Relaxed surfaces of TiV3Ga2C2 (P3m1)

Miller indices refer to the conventional cell with roughly a = 3.0 Å, c = 12.9 Å. A slab's termination, or an adsorbate's site, needn't be the most stable one. Unless it was free, the lattice is the bulk crystal's, which may come from another functional.

A (0001) slab (2 C, 2 Ga, 1 Ti and 3 V atoms), relaxed in r2SCAN with the first 3 atoms held:
8
Lattice="2.9449 0 0 -1.4724 2.5503 0 0 0 25.4541" pbc="T T F"
C 1.472 0.85 10.527
V 0 1.7 11.618
Ga 0 0 13.71
Ga 0 1.7 7.341
V 0 0 9.438
V 0 1.7 15.802
C 1.472 0.85 16.902
Ti 0 0 18.082

A (0001) slab (2 C, 2 Ga, 1 Ti and 3 V atoms), relaxed in r2SCAN with the first 3 atoms held:
8
Lattice="2.9449 0 0 -1.4724 2.5503 0 0 0 25.5739" pbc="T T F"
C 1.472 0.85 10.54
Ti 0 0 11.744
Ga 0 1.7 13.956
Ga 0 0 7.34
V 0 1.7 9.439
V 0 0 16.061
C 1.472 0.85 17.179
V 0 1.7 18.197

A (10-10) slab (10 C, 10 Ga, 5 Ti and 15 V atoms), relaxed in r2SCAN with the first 18 atoms held:
40
Lattice="2.9449 0 0 0 12.966 0 0 0 28.3017" pbc="T T F"
C 1.472 5.393 11.601
C 1.472 11.766 11.601
Ti 0 0.004 12.451
V 0 4.31 12.451
Ga 0 8.576 12.451
Ga 1.472 2.216 13.301
V 1.472 6.484 13.301
V 1.472 10.672 13.301
C 0 5.393 14.151
C 0 11.766 14.151
Ti 1.472 0.004 15.001
V 1.472 4.31 15.001
Ga 1.472 8.576 15.001
Ga 0 2.216 15.851
V 0 6.484 15.851
V 0 10.672 15.851
C 1.472 5.393 16.701
C 1.472 11.766 16.701
Ga 0 8.544 7.481
V 1.472 6.545 8.445
V 1.472 10.553 8.438
C 0 11.772 8.917
C 0 5.327 8.974
Ti 1.472 12.914 9.825
V 1.472 4.349 9.912
Ga 1.472 8.564 10.036
Ga 0 2.208 10.659
V 0 6.473 10.788
V 0 10.677 10.782
V 0 4.304 17.54
Ga 0 8.591 17.644
Ti 0 12.958 17.577
Ga 1.472 2.163 18.363
V 1.472 6.444 18.377
V 1.472 10.724 18.399
C 0 5.48 19.335
C 0 11.679 19.366
V 1.472 4.27 19.871
Ti 1.472 12.935 20.082
Ga 0 2.222 20.813

A (10-11) slab (10 C, 10 Ga, 5 Ti and 15 V atoms), relaxed in r2SCAN with the first 15 atoms held:
40
Lattice="2.9449 0 0 1.4724 13.2144 0 0 0 28.0598" pbc="T T F"
Ga 1.472 1.026 11.961
C 1.472 10.725 12.136
Ga 2.945 7.431 12.355
V 1.472 5.214 12.785
Ti 2.945 11.742 13.203
C 2.945 3.979 13.409
V 1.472 9.323 13.593
V 1.472 2.752 14.034
Ga 2.945 0.534 14.464
C 2.945 10.233 14.639
Ga 1.472 6.938 14.857
V 2.945 4.722 15.287
Ti 1.472 11.25 15.705
C 1.472 3.487 15.911
V 2.945 8.83 16.096
Ga 2.945 8.312 7.447
V 1.472 6.185 8.046
C 2.945 4.896 8.33
V 1.472 10.07 8.784
V 1.472 3.769 9.078
Ga 2.945 1.525 9.503
C 2.945 11.158 9.495
Ga 1.472 7.848 10.005
V 2.945 5.658 10.347
Ti 1.472 12.177 10.555
C 1.472 4.427 10.948
V 2.945 9.787 11.134
V 2.945 3.231 11.575
V 2.945 2.256 16.529
Ga 1.472 0.001 16.938
C 1.472 9.744 17.144
Ga 2.945 6.431 17.444
V 1.472 4.191 17.758
Ti 2.945 10.762 18.272
C 2.945 3.057 18.515
V 1.472 8.371 18.581
V 1.472 1.772 18.825
Ga 1.472 12.86 19.508
C 2.945 9.083 19.731
Ti 1.472 10.196 20.56

A (01-11) slab (10 C, 10 Ga, 5 Ti and 15 V atoms), relaxed in r2SCAN with the first 15 atoms held:
40
Lattice="2.9449 0 0 -1.4724 13.2144 0 0 0 28.0352" pbc="T T F"
Ga 0 2.831 11.914
C 1.472 6.112 12.135
Ga 0 9.399 12.355
V 1.472 11.62 12.784
V 0 5.213 13.178
C 0 12.858 13.407
V 1.472 7.511 13.593
Ti 0 0.989 14.009
Ga 1.472 3.323 14.416
C 0 6.604 14.637
Ga 1.472 9.892 14.857
V 0 12.112 15.287
V 1.472 5.706 15.68
C 0 0.136 15.91
V 0 8.003 16.095
Ga 0 8.44 7.465
V 1.472 10.584 8.029
C 0 11.873 8.259
V 1.472 6.673 8.797
Ti 1.472 13.167 8.931
Ga 1.472 2.362 9.476
C 0 5.603 9.554
Ga 1.472 8.942 9.992
V 0 11.154 10.304
V 1.472 4.763 10.621
C 1.472 12.39 10.885
V 0 7.037 11.139
Ti 1.472 0.482 11.507
Ti 1.472 1.48 16.546
Ga 0 3.809 16.975
C 1.472 7.083 17.114
Ga 0 10.426 17.404
V 1.472 12.632 17.763
V 0 6.171 18.227
C 1.472 0.526 18.531
V 1.472 8.489 18.499
Ti 0 1.88 19.013
Ga 1.472 4.144 19.448
C 0 7.765 19.649
V 1.472 6.621 20.254
